Relaxed structures from a DFT study of interstitial F in amorphous In-Ga oxide (In:Ga = 3:1)

They can include metastable forms and reference structures, such as a clean host or a free molecule. Learned potentials proposed many of the starting structures, and made any amorphous part.

A periodic cell (FGa18In54O108, charge -1), relaxed in r2SCAN:
181
Lattice="13.3577 0 0 0 13.3577 0 0 0 13.3577" pbc="T T T"
O 8.717 2.178 0.048
O 2.231 13.311 0.011
In 8.326 6.725 0.101
In 1.008 8.7 0.083
Ga 11.653 10.326 0.053
O 0.135 10.56 0.164
In 13.291 4.654 0.267
O 11.672 8.536 0.534
O 11.617 5.907 0.595
O 8.295 8.742 0.568
O 2.772 10.151 0.682
O 6.395 6.083 0.758
O 11.765 3.067 0.867
Ga 11.503 13.181 0.865
O 3.568 2.463 1.021
O 10.667 11.515 0.997
In 10.118 4.41 1.095
Ga 4.335 9.265 1.249
In 1.355 1.603 1.343
O 13.248 13.346 1.318
In 1.392 11.811 1.363
O 6.491 3.069 1.534
In 6.56 11.929 1.548
O 1.398 4.484 1.691
O 4.942 13.193 1.676
In 2.667 6.132 1.84
O 1.147 7.636 1.786
In 8.168 1.927 2.049
O 9.359 6.253 1.986
O 4.101 7.684 2.137
O 10.479 0.528 2.242
O 5.442 10.317 2.202
Ga 4.814 3.144 2.259
In 11.399 7.169 2.301
Ga 8.383 9.024 2.33
O 7.778 13.352 2.513
O 9.533 3.271 2.749
O 2.24 0.278 2.842
O 4.25 4.843 2.763
In 5.758 6.488 2.781
O 8.043 10.765 2.76
In 11.42 2.26 2.901
In 9.707 12.054 2.96
O 0.145 2.268 3.122
O 0.842 10.727 3.172
O 12.171 5.407 3.396
O 7.068 8.178 3.385
O 9.81 8.403 3.376
In 1.095 8.636 3.523
In 4.214 0.227 3.584
In 0.574 4.299 3.618
O 11.153 10.895 3.846
O 4.916 2.183 3.864
O 1.79 6.043 4.006
O 12.473 8.089 3.975
O 7.045 5.442 4.086
In 8.681 6.716 4.127
In 6.284 10.175 4.128
Ga 12.874 11.329 4.318
Ga 7.322 0.09 4.366
O 5.807 12.418 4.405
O 7.547 1.922 4.542
O 12.93 13.117 4.538
In 1.288 1.01 4.597
F 9.797 5.053 4.704
O 2.032 3.197 4.818
In 3.361 4.929 4.787
O 4.333 9.99 4.826
O 10.821 2.195 4.921
O 4.692 6.651 4.892
O 8.832 12.588 4.868
In 10.904 9.2 5.096
In 12.418 6.347 5.306
O 1.932 8.72 5.313
In 9.08 3.234 5.38
O 3.103 0.002 5.514
Ga 6.002 2.671 5.473
O 10.585 7.198 5.818
O 7.528 10.182 5.798
In 3.855 8.22 5.87
O 12.718 10.317 5.936
In 11.791 0.723 5.989
O 4.799 4.033 5.965
O 12.96 4.498 6.118
In 6.26 5.722 6.073
In 3.832 11.426 6.125
O 7.308 3.827 6.441
O 7.859 7.146 6.37
Ga 8.864 11.518 6.367
O 0.459 1.414 6.51
O 5.698 1.283 6.664
In 1.325 3.313 6.842
O 9.988 10.081 6.755
O 10.569 12.657 6.879
Ga 7.229 8.839 7.013
In 0.887 9.32 6.993
O 2.421 5.164 7.077
O 13.341 7.319 7.111
O 9.715 4.283 7.241
O 5.39 8.853 7.197
O 2.245 10.85 7.381
In 3.749 0.815 7.453
In 9.545 6.383 7.487
O 4.937 12.339 7.579
O 11.272 1.792 7.748
In 11.671 3.826 7.662
Ga 1.58 6.587 7.797
O 2.744 7.997 7.767
O 7.964 12.367 7.781
Ga 6.769 0.431 7.933
O 3.01 2.627 7.941
O 5.24 6.151 7.906
In 11.552 11.05 7.852
In 4.214 4.346 8.065
O 13.232 12.431 8.111
O 8.205 1.66 8.154
In 9.736 0.335 8.561
O 0.14 3.168 8.625
In 7.819 3.655 8.698
O 7.802 8.963 8.733
Ga 1.482 11.818 8.736
In 13.023 1.048 8.839
O 10.321 7.779 8.793
O 12.929 9.669 8.805
In 4.603 7.979 8.948
O 5.75 3.386 8.997
O 2.719 13.157 9.101
O 11.752 5.311 9.243
In 12.306 7.502 9.198
O 8.699 5.495 9.45
O 9.995 11.451 9.414
O 0.912 6.527 9.529
O 5.917 0.395 9.631
Ga 8.41 10.512 9.604
In 4.838 11.768 9.558
O 11.361 0.256 9.836
O 4.207 9.83 9.873
In 0.318 4.527 10.139
In 8.8 7.617 10.278
O 6.788 11.154 10.304
O 1.205 11.31 10.529
O 4.2 6.866 10.633
In 5.484 2.275 10.693
Ga 13.106 10.161 10.699
O 0.443 1.208 10.764
O 10.513 2.734 10.919
O 7.688 2.836 10.869
O 2.237 4.561 10.868
In 10.305 4.808 10.885
O 8.96 0.062 11.044
O 12.516 8.446 11.125
Ga 10.708 12.499 11.092
In 2.151 0.116 11.2
O 8.816 9.535 11.154
In 2.223 6.649 11.346
O 3.558 1.776 11.528
O 4.016 12.183 11.548
In 6.993 12.871 11.473
Ga 9.109 1.829 11.639
O 11.653 10.992 11.632
O 12.397 4.269 11.725
O 10.29 6.774 11.665
O 7.167 7.319 11.688
O 1.996 8.72 11.651
In 3.484 10.135 11.821
In 12.361 2.112 12.06
O 5.255 4.095 12.062
In 5.272 6.345 12.339
In 7.082 9.521 12.313
O 6.124 1.122 12.444
O 11.204 0.411 12.531
Ga 11.898 7.24 12.508
In 3.057 3.634 12.559
O 0.4 6.61 12.62
O 8.849 4.796 12.795
In 7.087 3.553 12.928
O 5.058 9.031 12.869
O 0.969 2.774 13.026
O 7.111 11.504 13.025
O 3.276 5.824 13.152
In 4.261 0.619 13.277

A periodic cell (FGa18In54O108, charge -1), relaxed in HSE06:
181
Lattice="13.3577 0 0 0 13.3577 0 0 0 13.3577" pbc="T T T"
O 8.685 2.161 0.038
In 1.036 8.694 0.05
Ga 11.642 10.3 0.039
O 0.123 10.521 0.137
In 8.275 6.705 0.167
In 13.303 4.659 0.254
O 11.632 8.52 0.527
O 11.636 5.902 0.608
O 8.285 8.72 0.604
O 2.786 10.17 0.655
O 6.351 6.114 0.79
O 11.775 3.068 0.85
Ga 11.535 13.153 0.871
O 3.588 2.49 1.03
O 10.684 11.503 0.991
In 10.142 4.415 1.077
In 1.349 1.568 1.341
Ga 4.342 9.299 1.254
In 1.398 11.767 1.307
O 13.286 13.302 1.306
O 6.492 3.086 1.528
In 6.559 11.946 1.553
O 1.394 4.543 1.675
O 4.949 13.209 1.68
In 2.675 6.163 1.838
O 1.194 7.688 1.778
In 8.158 1.954 2.034
O 9.372 6.243 1.999
O 4.099 7.716 2.139
O 5.429 10.354 2.231
O 10.54 0.499 2.256
Ga 4.825 3.177 2.274
In 11.389 7.16 2.302
Ga 8.364 9.04 2.36
O 7.796 0.027 2.489
O 9.558 3.257 2.695
O 8.043 10.788 2.748
O 2.266 0.34 2.848
O 4.244 4.867 2.776
In 5.728 6.532 2.808
In 11.412 2.257 2.906
In 9.722 12.05 2.947
O 0.131 2.285 3.099
O 0.844 10.731 3.147
O 12.175 5.404 3.416
O 7.05 8.21 3.408
O 9.79 8.39 3.39
In 1.084 8.647 3.524
In 4.228 0.252 3.589
In 0.587 4.317 3.582
O 11.159 10.877 3.815
O 4.948 2.192 3.861
O 1.789 6.059 3.999
O 12.472 8.076 3.957
O 7.014 5.486 4.087
In 8.667 6.708 4.113
In 6.269 10.227 4.153
Ga 7.351 0.109 4.341
Ga 12.87 11.331 4.288
O 5.832 12.456 4.372
O 12.943 13.11 4.545
In 1.278 1.034 4.571
O 7.564 1.927 4.599
F 9.731 5.025 4.702
O 2.018 3.238 4.797
In 3.351 4.951 4.791
O 8.835 12.569 4.831
O 10.801 2.174 4.924
O 4.671 6.665 4.919
O 4.342 10.028 4.887
In 10.906 9.195 5.076
In 12.425 6.341 5.306
O 1.936 8.768 5.306
O 3.091 0.015 5.5
Ga 6.004 2.667 5.496
In 9.093 3.213 5.473
O 10.61 7.197 5.817
O 7.501 10.197 5.821
O 4.812 4.047 5.936
In 3.852 8.245 5.876
O 12.705 10.309 5.903
In 11.817 0.727 5.994
In 6.26 5.734 6.072
In 3.684 11.436 6.126
O 12.965 4.523 6.157
Ga 8.842 11.536 6.35
O 7.879 7.136 6.367
O 0.46 1.448 6.454
O 7.307 3.84 6.478
O 5.671 1.294 6.706
O 9.977 10.098 6.71
In 1.325 3.321 6.824
O 10.555 12.675 6.849
Ga 7.249 8.827 7.016
In 0.841 9.307 6.976
O 2.433 5.161 7.08
O 0.002 7.318 7.115
O 9.756 4.304 7.248
O 5.421 8.765 7.199
O 2.155 10.842 7.403
In 3.707 0.801 7.472
In 9.556 6.384 7.469
O 4.777 12.31 7.604
O 11.299 1.793 7.748
In 11.697 3.818 7.672
O 7.956 12.459 7.719
Ga 1.596 6.584 7.798
O 2.771 7.978 7.757
In 11.519 11.054 7.812
O 3.021 2.639 7.886
O 5.288 6.088 7.931
Ga 6.798 0.527 7.959
In 4.238 4.312 8.026
O 13.147 12.457 8.083
O 8.242 1.716 8.194
In 9.744 0.335 8.525
O 0.166 3.143 8.628
In 7.782 3.685 8.741
O 7.845 8.938 8.731
Ga 1.394 11.85 8.723
O 10.327 7.722 8.812
O 12.861 9.661 8.772
In 13.021 1.047 8.887
In 4.623 7.904 8.939
O 5.733 3.358 9.026
O 2.473 13.309 9.038
O 11.786 5.287 9.247
In 12.314 7.483 9.206
O 9.986 11.454 9.387
O 8.712 5.468 9.466
O 0.925 6.508 9.527
In 4.947 11.67 9.524
O 5.93 0.375 9.626
Ga 8.463 10.454 9.632
O 11.319 0.284 9.839
O 4.326 9.747 9.878
In 0.342 4.506 10.128
In 8.806 7.565 10.303
O 6.861 11.161 10.291
O 1.131 11.299 10.488
O 4.217 6.822 10.639
In 5.479 2.244 10.71
Ga 13.036 10.172 10.657
O 0.411 1.194 10.817
O 7.671 2.827 10.885
O 2.223 4.552 10.912
In 10.35 4.8 10.864
O 10.514 2.75 10.979
O 8.963 0.056 11.096
O 12.539 8.445 11.115
Ga 10.709 12.529 11.109
In 2.162 0.128 11.174
O 8.821 9.478 11.177
In 2.24 6.627 11.349
O 3.958 12.134 11.392
O 3.558 1.779 11.545
In 7.009 12.853 11.482
Ga 9.098 1.832 11.639
O 10.342 6.735 11.633
O 11.606 10.986 11.623
O 12.438 4.259 11.718
O 7.178 7.289 11.721
O 2.071 8.681 11.664
In 3.532 10.104 11.783
In 12.362 2.124 12.103
O 5.267 4.078 12.081
In 5.276 6.303 12.34
O 6.097 1.074 12.432
In 7.108 9.494 12.353
O 11.24 0.402 12.549
Ga 11.909 7.237 12.51
In 3.058 3.635 12.584
O 0.407 6.627 12.625
O 8.831 4.809 12.834
In 7.098 3.552 12.924
O 5.085 9.076 12.888
O 7.079 11.486 13.03
O 0.989 2.769 13.065
O 3.289 5.816 13.16
In 4.252 0.67 13.316
O 2.266 13.289 13.35
